Relaxed surfaces of HfS2As2 (R-3m)

Miller indices refer to the conventional cell with roughly a = 3.6 Å, c = 31.2 Å. A slab's termination, or an adsorbate's site, needn't be the most stable one. Unless it was free, the lattice is the bulk crystal's, which may come from another functional.

A (0001) slab (4 As, 2 Hf and 4 S atoms), relaxed in r2SCAN+rVV10 with the first 5 atoms held:
10
Lattice="3.608 0 0 -1.804 3.1246 0 0 0 32.651" pbc="T T F"
As 0 0 13.449
As 1.804 1.042 14.804
S 0 2.083 17.847
Hf 0 0 19.3
S 1.804 1.042 20.753
S 0 0 7.479
Hf 1.804 1.042 8.926
S 0 2.083 10.38
As 0 2.083 23.845
As 0 0 25.204
